Relaxed point defects in Hf5ZrC4 (C2/m)

Each is one defect in a periodic cell, named by the atoms that it adds and removes. Nearby atoms may have rearranged, and its site needn't be the most stable one. Unless it was free, the lattice is the bulk crystal's, which may come from another functional.

One interstitial H atom (C16HHf20Zr4), relaxed in r2SCAN with the lattice free:
41
Lattice="-5.4858 -1.6476 -6.4248 1.6241 -6.595 -6.4184 -1.626 -6.6007 6.4237" pbc="T T T"
Zr -4.662 -8.246 -9.616
Zr -4.658 -4.946 -9.617
C -2.394 -8.24 -9.023
C -5.047 -9.897 -7.965
C -5.048 -6.596 -7.961
C -5.039 -3.301 -7.956
C -5.037 -13.198 -7.94
Hf -2.841 -9.892 -7.563
Hf -2.841 -6.595 -7.556
Hf -5.486 -11.535 -6.399
Hf -5.484 -8.252 -6.401
Hf -5.478 -4.957 -6.399
Hf -5.468 -1.657 -6.395
Hf -0.997 -4.942 -5.25
Hf -1.004 -8.264 -5.246
Hf -3.691 -9.91 -4.163
Hf -3.687 -6.602 -4.167
Hf -3.691 -3.295 -4.161
Hf -3.684 -13.196 -4.146
C -1.448 -9.907 -3.769
C -1.444 -6.601 -3.787
C -1.447 -3.295 -3.774
Zr -6.276 -8.254 -3.187
Zr -6.283 -4.952 -3.197
C -4.018 -11.556 -2.608
C -4.011 -8.254 -2.618
C -4.011 -4.947 -2.625
Hf -1.765 -11.546 -2.212
Hf -1.765 -8.251 -2.239
Hf -1.764 -4.948 -2.242
Hf -1.765 -1.656 -2.218
Hf -4.439 -6.597 -1.163
Hf -4.456 -9.905 -1.14
H -3.882 -6.602 0.682
Hf -2.657 -8.219 1.196
Hf -2.655 -4.988 1.196
C -0.405 -11.549 1.578
C -0.436 -8.25 1.575
C -0.432 -4.956 1.57
C -0.419 -1.656 1.576
C -3.039 -6.603 2.76

One interstitial O atom (C32Hf40OZr8), relaxed in r2SCAN with the lattice free:
81
Lattice="1.6293 -6.5975 -6.3981 -1.6293 -6.5975 6.3981 -14.2255 0 -0.0004" pbc="T T T"
Hf -8.134 -6.599 -5.276
C -5.921 -6.599 -4.875
Hf -10.827 -8.253 -4.176
Hf -3.716 -6.599 -4.185
Hf -10.827 -4.945 -4.176
C -8.581 -8.247 -3.801
C -1.466 -6.599 -3.821
C -8.581 -4.951 -3.801
Zr -6.306 -8.248 -3.224
Zr 0.8 -6.599 -3.242
Zr -6.306 -4.951 -3.224
C -11.14 -9.894 -2.644
C -4.033 -8.251 -2.642
C -11.158 -6.599 -2.634
C -4.033 -4.947 -2.642
C -11.14 -3.304 -2.644
Hf -8.902 -9.906 -2.274
Hf -1.785 -8.249 -2.274
Hf -8.889 -6.599 -2.271
Hf -1.785 -4.949 -2.274
Hf -8.902 -3.293 -2.274
C -13.792 -11.547 -1.578
C -6.692 -9.9 -1.576
C -13.808 -8.241 -1.579
C -6.688 -6.599 -1.575
C -13.808 -4.957 -1.579
C -6.692 -3.298 -1.576
C -13.792 -1.651 -1.578
Hf -11.582 -11.54 -1.186
Hf -4.481 -9.901 -1.176
Hf -11.613 -8.222 -1.167
Hf -4.484 -6.599 -1.178
Hf -11.613 -4.976 -1.167
Hf -4.481 -3.297 -1.176
Hf -11.582 -1.658 -1.186
Hf -7.124 -11.544 -0.026
Hf -0.008 -9.909 -0.03
Hf -7.127 -8.246 -0.025
Hf -14.185 -6.599 -0.026
Hf -7.127 -4.952 -0.025
Hf -0.008 -3.289 -0.03
Hf -7.124 -1.654 -0.026
O -12.023 -6.599 0.499
Hf -2.647 -11.541 1.114
Hf -9.756 -9.912 1.124
Hf -2.646 -8.243 1.124
Hf -9.776 -6.599 1.137
Hf -2.646 -4.955 1.124
Hf -9.756 -3.286 1.124
Hf -2.647 -1.657 1.114
C -0.435 -11.546 1.519
C -7.553 -9.898 1.524
C -0.439 -8.242 1.514
C -7.554 -6.599 1.516
C -0.439 -4.956 1.514
C -7.553 -3.3 1.524
C -0.435 -1.652 1.519
Hf -5.341 -9.895 2.212
Hf -12.454 -8.223 2.198
Hf -5.34 -6.599 2.211
Hf -12.454 -4.975 2.198
Hf -5.341 -3.303 2.212
C -3.089 -9.896 2.589
C -10.207 -8.247 2.581
C -3.092 -6.599 2.595
C -10.207 -4.951 2.581
C -3.089 -3.302 2.589
Zr -0.814 -9.896 3.172
Zr -7.929 -8.249 3.17
Zr -0.825 -6.599 3.176
Zr -7.929 -4.949 3.17
Zr -0.814 -3.302 3.172
C -12.77 -6.599 3.73
C -5.663 -8.247 3.751
C -5.663 -4.951 3.751
Hf -3.416 -8.248 4.13
Hf -10.513 -6.599 4.137
Hf -3.416 -4.95 4.13
C -8.318 -6.599 4.82
Hf -6.107 -6.599 5.221
Hf -1.63 -6.599 6.365

One interstitial Al atom (AlC32Hf40Zr8), relaxed in r2SCAN with the lattice free:
81
Lattice="1.6258 -6.6159 -6.4549 -1.6258 -6.6159 6.4549 -14.2847 0 -0.0233" pbc="T T T"
Hf -8.145 -6.614 -5.327
C -5.933 -6.614 -4.909
Hf -10.885 -4.963 -4.251
Hf -10.871 -8.268 -4.237
Hf -3.725 -6.623 -4.22
C -1.477 -6.622 -3.854
C -8.6 -4.963 -3.885
C -8.606 -8.253 -3.818
Zr 0.776 -6.629 -3.292
Zr -6.312 -4.963 -3.255
Zr -6.303 -8.261 -3.225
C -11.189 -9.916 -2.673
C -4.034 -8.27 -2.658
C -11.235 -6.619 -2.745
C -4.051 -4.963 -2.684
C -11.235 -3.308 -2.745
Hf -8.903 -6.645 -2.353
Hf -8.903 -3.281 -2.353
Hf -8.936 -9.917 -2.254
Hf -1.786 -8.274 -2.293
Hf -1.825 -4.963 -2.315
C -13.848 -11.579 -1.614
C -6.696 -9.923 -1.56
C -13.852 -8.266 -1.617
C -6.663 -6.626 -1.583
C 0.326 -4.963 -1.623
C -6.663 -3.3 -1.583
C -13.852 -1.66 -1.617
Hf -11.826 -4.963 -1.317
Hf -11.648 -11.579 -1.209
Hf -4.482 -9.921 -1.174
Hf -11.635 -8.214 -1.22
Hf -4.462 -6.618 -1.2
Hf -4.462 -3.308 -1.2
Hf -11.635 -1.713 -1.22
Al -9.477 -4.963 -0.531
Hf -7.119 -11.579 -0.009
Hf -0.004 -9.919 -0.038
Hf -7.136 -8.246 -0.009
Hf -0.04 -6.613 -0.034
Hf -6.995 -4.963 0.022
Hf -0.04 -3.314 -0.034
Hf -7.136 -1.68 -0.009
Hf -2.668 -11.579 1.126
Hf -9.771 -9.928 1.127
Hf -2.656 -8.262 1.14
Hf -2.656 -1.665 1.14
Hf -2.652 -4.963 1.155
Hf -9.764 -6.683 1.262
Hf -9.764 -3.243 1.262
C -0.443 -11.579 1.512
C -7.559 -9.928 1.546
C -0.432 -8.269 1.526
C -0.429 -4.963 1.545
C -0.432 -1.657 1.526
C -7.523 -6.636 1.593
C -7.523 -3.29 1.593
Hf -5.351 -9.919 2.234
Hf -12.497 -8.274 2.218
Hf -12.476 -4.963 2.218
Hf -5.335 -6.623 2.268
Hf -5.335 -3.303 2.268
C -3.103 -9.92 2.601
C -10.232 -8.289 2.636
C -3.083 -6.613 2.626
C -3.083 -3.313 2.626
C -10.228 -4.963 2.701
Zr -0.85 -9.913 3.163
Zr -7.929 -8.281 3.23
Zr -15.09 -6.619 3.18
Zr -7.933 -4.963 3.244
Zr -15.09 -3.307 3.18
C -5.66 -8.272 3.797
C -12.815 -6.626 3.782
C -5.659 -4.963 3.821
Hf -3.412 -8.268 4.161
Hf -10.561 -6.625 4.201
Hf -3.403 -4.963 4.171
C -8.322 -6.619 4.895
Hf -6.107 -6.621 5.281
Hf -1.63 -6.623 6.417

One interstitial F atom (C32FHf40Zr8, net moment 1.2 μB), relaxed in r2SCAN with the lattice free:
81
Lattice="1.634 -6.6041 -6.4072 -1.634 -6.6041 6.4072 -14.2363 0 0.0072" pbc="T T T"
Hf -8.124 -6.606 -5.262
C -5.908 -6.606 -4.87
Hf -10.817 -8.256 -4.173
Hf -3.701 -6.606 -4.182
Hf -10.817 -4.957 -4.173
C -8.567 -8.256 -3.792
C -1.451 -6.606 -3.809
C -8.567 -4.957 -3.792
Zr -6.292 -8.256 -3.218
Zr 0.82 -6.606 -3.23
Zr -6.292 -4.957 -3.218
C -11.134 -9.91 -2.635
C -4.017 -8.258 -2.637
C -11.148 -6.606 -2.609
C -4.017 -4.955 -2.637
C -11.134 -3.303 -2.635
Hf -8.88 -9.91 -2.261
Hf -1.773 -8.262 -2.27
Hf -8.879 -6.606 -2.254
Hf -1.773 -4.951 -2.27
Hf -8.88 -3.303 -2.261
C -13.794 -11.56 -1.559
C -6.675 -9.909 -1.567
C -13.797 -8.249 -1.558
C -6.667 -6.606 -1.561
C -13.797 -4.964 -1.558
C -6.675 -3.304 -1.567
C -13.794 -1.653 -1.559
Hf -11.583 -11.562 -1.158
Hf -4.465 -9.908 -1.167
Hf -11.593 -8.288 -1.197
Hf -4.463 -6.606 -1.17
Hf -11.593 -4.925 -1.197
Hf -4.465 -3.305 -1.167
Hf -11.583 -1.651 -1.158
Hf -7.111 -11.559 -0.015
Hf 0.003 -9.917 -0.018
Hf -7.093 -8.262 -0.014
Hf -0.078 -6.606 -0.044
Hf -7.093 -4.951 -0.014
Hf 0.003 -3.296 -0.018
Hf -7.111 -1.654 -0.015
F -12.054 -6.606 0.52
Hf -2.637 -11.558 1.133
Hf -9.749 -9.919 1.139
Hf -2.644 -8.258 1.138
Hf -2.644 -4.955 1.138
Hf -9.749 -3.294 1.139
Hf -2.637 -1.655 1.133
Hf -9.664 -6.606 1.154
C -0.428 -11.56 1.531
C -7.54 -9.912 1.537
C -0.423 -8.249 1.528
C -7.523 -6.606 1.545
C -0.423 -4.963 1.528
C -7.54 -3.301 1.537
C -0.428 -1.653 1.531
Hf -5.334 -9.908 2.229
Hf -5.327 -6.606 2.235
Hf -5.334 -3.305 2.229
Hf -12.468 -8.282 2.268
Hf -12.468 -4.931 2.268
C -3.082 -9.908 2.604
C -10.205 -8.249 2.585
C -3.081 -6.606 2.61
C -10.205 -4.964 2.585
C -3.082 -3.304 2.604
Zr -0.813 -9.906 3.186
Zr -7.917 -8.264 3.195
Zr -0.816 -6.606 3.191
Zr -7.917 -4.949 3.195
Zr -0.813 -3.307 3.186
C -5.65 -8.257 3.774
C -12.768 -6.606 3.753
C -5.65 -4.956 3.774
Hf -3.404 -8.258 4.145
Hf -10.508 -6.606 4.145
Hf -3.404 -4.955 4.145
C -8.309 -6.606 4.841
Hf -6.1 -6.606 5.243
Hf -15.863 -6.606 6.396

One interstitial He atom (C32HeHf40Zr8), relaxed in r2SCAN with the lattice free:
81
Lattice="1.6249 -6.6027 -6.4209 -1.6249 -6.6027 6.4209 -14.2388 0 -0.0136" pbc="T T T"
Hf -8.089 -6.661 -5.249
C -5.912 -6.612 -4.867
Hf -10.821 -8.239 -4.2
Hf -3.702 -6.604 -4.178
Hf -10.868 -4.954 -4.109
C -8.572 -8.266 -3.79
C -1.454 -6.604 -3.806
C -8.569 -4.954 -3.797
Zr -6.292 -8.266 -3.206
Zr -13.423 -6.608 -3.228
Zr -6.295 -4.954 -3.214
C -11.154 -9.903 -2.707
C -4.024 -8.255 -2.632
C -11.148 -6.607 -2.622
C -4.027 -4.954 -2.638
C -11.148 -3.301 -2.622
Hf -8.903 -9.912 -2.26
Hf -1.777 -8.256 -2.265
Hf -8.886 -6.605 -2.256
Hf -1.775 -4.954 -2.265
Hf -8.886 -3.303 -2.256
C -13.811 -11.557 -1.608
C -6.684 -9.905 -1.556
C -13.804 -8.267 -1.586
C -6.683 -6.601 -1.559
C -13.815 -4.954 -1.579
C -6.683 -3.307 -1.559
C -13.804 -1.641 -1.586
Hf -11.606 -11.557 -1.308
Hf -4.473 -9.906 -1.164
Hf -11.593 -8.282 -1.182
Hf -4.467 -6.603 -1.164
Hf -4.467 -3.305 -1.164
Hf -11.593 -1.626 -1.182
Hf -11.612 -4.954 -1.143
Hf -7.126 -11.557 -0.002
Hf -14.225 -9.912 -0.032
Hf -7.108 -8.256 0
Hf 0.003 -6.614 -0.021
Hf -7.101 -4.954 0.002
Hf 0.003 -3.295 -0.021
Hf -7.108 -1.652 0
He -10.97 -11.557 0.471
Hf -2.626 -11.557 1.146
Hf -2.638 -8.261 1.143
Hf -2.646 -4.954 1.137
Hf -2.638 -1.647 1.143
Hf -9.714 -9.85 1.172
Hf -9.747 -6.599 1.152
Hf -9.747 -3.31 1.152
C -0.419 -11.557 1.548
C -0.427 -8.264 1.536
C -0.436 -4.954 1.518
C -0.427 -1.644 1.536
C -7.537 -9.899 1.554
C -7.537 -6.598 1.554
C -7.537 -3.31 1.554
Hf -5.327 -9.907 2.243
Hf -12.446 -8.272 2.221
Hf -5.332 -6.608 2.245
Hf -12.442 -4.954 2.179
Hf -5.332 -3.3 2.245
C -3.079 -9.907 2.615
C -10.197 -8.245 2.631
C -3.085 -6.606 2.609
C -10.197 -4.954 2.621
C -3.085 -3.302 2.609
Zr -15.048 -9.903 3.193
Zr -7.917 -8.245 3.215
Zr -0.814 -6.612 3.172
Zr -7.926 -4.954 3.21
Zr -0.814 -3.297 3.172
C -12.779 -6.608 3.714
C -5.648 -8.256 3.789
C -5.651 -4.954 3.791
Hf -3.402 -8.255 4.156
Hf -10.528 -6.599 4.161
Hf -3.405 -4.954 4.152
C -8.309 -6.606 4.865
Hf -6.098 -6.605 5.257
Hf -15.85 -6.599 6.388

One interstitial Cl atom (C32ClHf40Zr8, net moment 0.8 μB), relaxed in r2SCAN with the lattice free:
81
Lattice="1.6208 -6.6118 -6.4246 -1.629 -6.6335 6.4449 -14.2484 -0.0088 -0.0162" pbc="T T T"
Hf -8.197 -6.659 -5.342
C -5.969 -6.649 -4.927
Hf -10.888 -8.326 -4.255
Hf -10.896 -4.975 -4.261
Hf -3.746 -6.655 -4.226
C -8.618 -8.3 -3.856
C -1.499 -6.641 -3.862
C -8.629 -4.999 -3.866
Zr -6.307 -8.416 -3.393
Zr -6.333 -4.897 -3.398
Zr 0.774 -6.636 -3.265
C -11.196 -9.961 -2.685
C -4.061 -8.286 -2.695
C -11.235 -6.648 -2.727
C -4.065 -4.983 -2.706
C -11.201 -3.328 -2.697
Hf -9.103 -6.642 -2.375
Hf -8.942 -9.952 -2.306
Hf -1.819 -8.301 -2.302
Hf -1.794 -4.972 -2.319
Hf -8.945 -3.334 -2.327
C -6.717 -9.928 -1.607
C 0.389 -8.294 -1.598
Cl -6.716 -6.662 -1.612
C 0.388 -4.982 -1.612
C -6.751 -3.357 -1.627
C 0.399 -1.669 -1.601
Hf -11.63 -11.614 -1.212
Hf -4.501 -9.922 -1.22
Hf -11.649 -8.3 -1.225
Hf -11.651 -4.988 -1.232
Hf -4.541 -3.388 -1.176
Hf -11.633 -1.674 -1.231
Hf -4.27 -6.564 -1.128
Hf -7.162 -11.644 -0.077
Hf -7.164 -1.654 -0.099
Hf -0.032 -9.95 -0.036
Hf -0.067 -6.635 -0.046
Hf -0.039 -3.341 -0.045
Hf -7.199 -8.464 0.081
Hf -7.097 -4.858 0.082
C -4.903 -4.979 0.486
Hf -2.675 -11.616 1.118
Hf -9.85 -9.963 1.102
Hf -2.666 -8.319 1.136
Hf -9.797 -6.658 1.1
Hf -2.72 -4.989 1.145
Hf -9.841 -3.364 1.102
Hf -2.657 -1.68 1.121
C -0.471 -11.612 1.522
C -7.591 -9.999 1.524
C -0.47 -8.299 1.515
C -7.588 -6.66 1.468
C -0.437 -4.993 1.506
C -7.592 -3.323 1.499
C -0.464 -1.687 1.509
Hf -5.364 -9.962 2.232
Hf -12.501 -8.308 2.192
Hf -5.359 -6.595 2.156
Hf -12.489 -5.009 2.189
Hf -5.33 -3.399 2.167
C -3.123 -9.955 2.599
C -10.25 -8.311 2.58
C -3.106 -6.66 2.619
C -10.242 -5.005 2.583
C -3.094 -3.332 2.607
Zr -0.846 -9.956 3.183
Zr -7.971 -8.292 3.183
Zr -0.834 -6.648 3.178
Zr -7.975 -5.018 3.18
Zr -0.83 -3.344 3.172
C -12.816 -6.657 3.738
C -5.69 -8.318 3.766
C -5.683 -4.995 3.755
Hf -3.452 -8.294 4.139
Hf -10.564 -6.657 4.112
Hf -3.422 -4.997 4.15
C -8.347 -6.657 4.815
C -15.469 -5.001 4.82
Hf -6.134 -6.665 5.209
Hf -1.652 -6.658 6.39
